Computed properties of IrPt3Sb8 (R-3)

The starting structure is a guess, made by putting other elements into another crystal's structure, and relaxing or resizing it with learned potentials.

r2SCAN: meta-GGA DFT (our DFT code), gave the structure
PBEsol: plane-wave DFT (our DFT code), relaxed for itself
PET-MAD-S 1.6: machine-learned potential, relaxed for itself
HSE06: hybrid DFT (our DFT code), relaxed for itself

Computing times, on virtual CPUs of a shared AMD EPYC server
Method | k-points | One run
r2SCAN (our DFT code) | 5×5×5 | 93 s on 1 CPU
r2SCAN (VASP) | 5×5×5 | not given
PBEsol (our DFT code) | 5×5×5 | 62 s on 1 CPU
r2SCAN+SOC (our DFT code) | 5×5×5 | 1.7 min on 2 CPUs
HSE06 (our DFT code) | 5×5×5 | 90 s on 8 CPUs
PET-MAD-S 1.6 | n/a | under 1 s on 1 CPU
One run is the wall time to compute the 12-atom cell from scratch, at fixed geometry with those k-points, plus any analysis of its bands, orbitals and charges, which differs between methods.

HSE06 tends to make a metal's bands too wide and its moments too large, so a GGA is often nearer to measurement. The density of states is a broadened average over interpolated bands, and can be 20% or more from the value at the Fermi level itself.

{"space_group": "R-3 (No. 148, hexagonal axes)", "abc_angstrom": [9.163, 9.163, 11.28], "angles": [90, 90, 120], "sites": [["Sb", "6c", 0, 0, 0.3754], ["Sb", "18f", 0.2462, 0.0005, 0.1239], ["Ir", "3a", 0, 0, 0], ["Pt", "9e", 0, 0.5, 0]]}

At 0 K, PBEsol finds no imaginary vibration at the zone centre.

Property | Method and value
Formation energy (eV/atom) | r2SCAN gives −0.480, PBEsol gives −0.443, PET-MAD-S 1.6 gives −0.509, HSE06 gives −0.580
Bulk modulus (GPa) | PBEsol gives 125, PET-MAD-S 1.6 gives 109
Density of states within 0.4 eV of E_F (states/eV per atom) | r2SCAN gives 0.39, PBEsol gives 0.41, HSE06 gives 0.34
Shear modulus (GPa) | PBEsol gives 52, PET-MAD-S 1.6 gives 57

With 7×7×7 k-points in place of 5×5×5, r2SCAN gives a density of states within 0.4 eV of E_F of 0.34 states/eV per atom.